Relaxed structures: Fddd TiGe2(010) on Fd-3m LiGa(111)

3 cells of TiGe2(010) on 4 of LiGa(111), with [301] along [10-1]; the film is strained by −0.1% and −0.7% in the plane and +0.5% along its normal. The learned potential PET-MAD placed the film on the substrate, for up to three pairs of terminations. DFT then relaxed up to 6 Å on each side of the interface, with the rest of the substrate held and the rest of the film rigid, and the same atoms of each slab alone.

The interface (32 Ga, 36 Ge, 32 Li and 18 Ti atoms), relaxed in r2SCAN+rVV10:
118
Lattice="8.682 0 0 -4.341 7.5188 0 0 0 40.32" pbc="T T F"
Li 4.338 0.001 6.809
Li 8.679 0.001 6.809
Li 2.167 3.76 6.809
Li 6.508 3.76 6.809
Ga 2.169 1.25 7.852
Ga 6.51 1.25 7.852
Ga -0.001 5.01 7.852
Ga 4.34 5.01 7.852
Ga 0 2.504 8.566
Ga 4.341 2.504 8.566
Ga -2.17 6.263 8.566
Ga 2.171 6.263 8.566
Li 2.168 3.758 9.543
Li 6.509 3.758 9.543
Li -0.003 7.517 9.543
Li 4.338 7.517 9.543
Li 2.166 1.25 10.496
Li 6.507 1.25 10.496
Li -0.005 5.01 10.496
Li 4.336 5.01 10.496
Ga -0.001 2.504 11.375
Ga 4.34 2.504 11.375
Ga -2.171 6.263 11.375
Ga 2.17 6.263 11.375
Ga 0 0 12.262
Ga 4.341 0 12.262
Ga -2.171 3.759 12.262
Ga 2.171 3.759 12.262
Li 2.171 1.253 13.148
Li 6.511 1.253 13.148
Li 0 5.013 13.148
Li 4.341 5.013 13.148
Li 0 2.506 14.034
Li 4.341 2.506 14.034
Li -2.17 6.266 14.034
Li 2.171 6.266 14.034
Ga 0 0 14.92
Ga 4.341 0 14.92
Ga -2.171 3.759 14.92
Ga 2.171 3.759 14.92
Ga 2.181 1.206 15.83
Ga 6.544 1.27 15.802
Ga 0.034 5.008 15.805
Ga 4.366 4.967 15.816
Li 2.19 6.25 16.595
Li -2.142 6.203 16.736
Li 0.004 2.518 16.813
Li 4.343 2.513 16.751
Li 4.366 0.05 17.618
Li 4.353 7.441 17.619
Li 2.153 3.728 17.749
Li -2.176 3.783 17.881
Ga 2.11 1.192 18.509
Ga 6.574 1.344 18.454
Ga 4.273 4.91 18.541
Ga -0.007 5.116 18.487
Ga 2.274 6.428 19.147
Ga 4.259 2.327 19.442
Ga -2.337 6.091 19.401
Ga 0.195 2.8 19.501
Li 0.245 0.465 20.315
Li -0.163 7.121 20.304
Li 2.458 4.425 20.636
Li 6.625 2.287 20.884
Ge -1.789 4.777 21.643
Ge 2.374 7.168 21.609
Ge 2.545 2.039 21.653
Ti 0.331 3.362 22.308
Ti 4.663 5.96 22.41
Ti 4.694 0.962 22.575
Ge 4.708 3.476 22.884
Ge 0.294 5.92 22.873
Ge 0.325 0.903 22.953
Ge 2.469 4.666 23.521
Ge 6.866 2.198 23.666
Ge -1.834 7.191 23.693
Ti 2.499 7.181 24.438
Ti 2.525 2.175 24.48
Ti -1.839 4.701 24.497
Ge 0.345 3.425 25.117
Ge 4.654 5.935 25.146
Ge 4.688 0.918 25.229
Ge 0.334 0.923 25.895
Ge 4.687 3.436 25.871
Ge 0.333 5.921 25.892
Ti 6.849 2.176 26.53
Ti 2.511 4.678 26.502
Ti -1.836 7.185 26.529
Ge 2.507 2.174 27.313
Ge -1.834 4.68 27.313
Ge 2.507 7.187 27.313
Ge 4.678 0.92 28.052
Ge 0.337 3.426 28.052
Ge 4.678 5.933 28.052
Ti 0.335 0.922 28.782
Ti 4.676 3.429 28.782
Ti 0.335 5.935 28.782
Ge 6.848 2.177 29.502
Ge 2.507 4.684 29.502
Ge -1.834 7.19 29.502
Ge 2.507 2.178 30.156
Ge -1.834 4.685 30.156
Ge 2.507 7.191 30.156
Ti 4.677 0.924 30.828
Ti 0.336 3.431 30.828
Ti 4.677 5.937 30.828
Ge 0.334 0.924 31.77
Ge 4.675 3.43 31.77
Ge 0.334 5.936 31.77
Ge 6.844 2.17 32.392
Ge 2.503 4.677 32.392
Ge -1.838 7.183 32.392
Ti 2.514 2.169 32.885
Ti -1.827 4.675 32.885
Ti 2.514 7.182 32.885
Ge 4.677 0.899 33.609
Ge 0.336 3.405 33.609
Ge 4.677 5.912 33.609

The strained slab of Fddd TiGe2(010) alone (36 Ge and 18 Ti atoms), relaxed in r2SCAN+rVV10:
54
Lattice="8.682 0 0 -4.341 7.5188 0 0 0 25.6" pbc="T T F"
Ge 2.479 1.986 6.815
Ge -1.861 4.497 6.817
Ge 2.481 7.005 6.815
Ti 4.696 0.849 7.556
Ti 0.355 3.355 7.556
Ti 4.696 5.862 7.556
Ge 0.258 0.849 7.967
Ge 4.597 3.355 7.961
Ge 0.261 5.862 7.962
Ge 6.816 2.157 8.678
Ge 2.477 4.663 8.682
Ge -1.863 7.169 8.678
Ti 2.506 2.141 9.635
Ti -1.834 4.647 9.635
Ti 2.507 7.153 9.636
Ge 4.669 0.87 10.287
Ge 0.327 3.377 10.288
Ge 4.669 5.883 10.288
Ge 0.326 0.874 10.974
Ge 4.667 3.381 10.975
Ge 0.326 5.887 10.974
Ti 6.838 2.131 11.622
Ti 2.497 4.637 11.622
Ti -1.844 7.143 11.622
Ge 2.495 2.131 12.434
Ge -1.846 4.638 12.434
Ge 2.495 7.144 12.434
Ge 4.667 0.877 13.172
Ge 0.326 3.384 13.172
Ge 4.667 5.89 13.172
Ti 0.324 0.88 13.902
Ti 4.665 3.386 13.902
Ti 0.324 5.892 13.902
Ge 6.836 2.134 14.622
Ge 2.495 4.641 14.622
Ge -1.846 7.147 14.622
Ge 2.495 2.135 15.277
Ge -1.846 4.642 15.277
Ge 2.495 7.148 15.277
Ti 4.665 0.882 15.948
Ti 0.324 3.388 15.948
Ti 4.665 5.894 15.948
Ge 0.323 0.881 16.891
Ge 4.663 3.387 16.891
Ge 0.322 5.894 16.891
Ge 6.832 2.128 17.512
Ge 2.491 4.634 17.512
Ge -1.85 7.14 17.512
Ti 2.502 2.126 18.005
Ti -1.839 4.633 18.005
Ti 2.502 7.139 18.005
Ge 4.665 0.856 18.729
Ge 0.325 3.362 18.729
Ge 4.665 5.869 18.729
